Ti5Ru6Sb (Immm)

The starting structure is a guess, made by putting other elements into another crystal's structure, and relaxing or resizing it with learned potentials.

How was it computed?
We optimised the atoms and lattice with plane-wave r2SCAN in our DFT code, keeping the symmetry. We then ran the hybrid HSE06 (our DFT code) on the result. For comparison we relaxed it with PBEsol (our DFT code) and the machine-learned potential SevenNet-l3i5.

Computing times, on virtual CPUs of a shared AMD EPYC server
Method | k-points | One run
r2SCAN (our DFT code) | 7×7×7 | 94 s on 1 CPU
r2SCAN (VASP) | 7×7×7 | not given
PBEsol (our DFT code) | 7×7×7 | 73 s on 1 CPU
r2SCAN+SOC (our DFT code) | 7×7×7 | 1.7 min on 4 CPUs
HSE06 (our DFT code) | 7×7×7 | 63 s on 12 CPUs
HSEsol (our DFT code) | 7×7×7 | 72 s on 12 CPUs
SevenNet-l3i5 | n/a | under 1 s on 1 CPU
One run is the wall time to compute the 12-atom cell from scratch, at fixed geometry with those k-points, plus any analysis of its bands, orbitals and charges, which differs between methods.

HSE06 tends to make a metal's bands too wide and its moments too large, so a GGA is often nearer to measurement. The density of states is a broadened average over interpolated bands, and can be 20% or more from the value at the Fermi level itself.

Where are the atoms?
data_Ti5Ru6Sb
_symmetry_space_group_name_H-M 'Immm'
_symmetry_Int_Tables_number 71
_cell_length_a 4.359
_cell_length_b 6.168
_cell_length_c 13.112
_cell_angle_alpha 90
_cell_angle_beta 90
_cell_angle_gamma 90
loop_
_atom_site_label
_atom_site_fract_x
_atom_site_fract_y
_atom_site_fract_z
Ti1 0 0 0
Ti2 0 0 0.3326
Ti3 0.5 0 0.1679
Ru1 0.5 0.2439 0
Ru2 0 0.2471 0.1684
Sb1 0 0.5 0

What does the calculation predict?
Property | r2SCAN | HSE06 | PBEsol | SevenNet-l3i5
Formation energy (eV/atom) | −0.750 | n/a | −0.670 | −0.705
Volume per atom (Å³) | 14.69 | n/a | 14.44 | 14.99
Bulk modulus (GPa) | n/a | n/a | 234 | 242
Density of states within 0.4 eV of E_F (states/eV per atom) | 0.57 | 0.40 | 0.56 | n/a
Shear modulus (GPa) | n/a | n/a | 119 | 60
Debye temperature from elasticity (K) | n/a | n/a | 489 | 354

It has no band gap in r2SCAN, and the states at the Fermi level are mainly Ti d and Ru d. It has none in HSE06 or HSEsol either.

What is known of its stability?
At 0 K, PBEsol finds no imaginary vibration at the zone centre.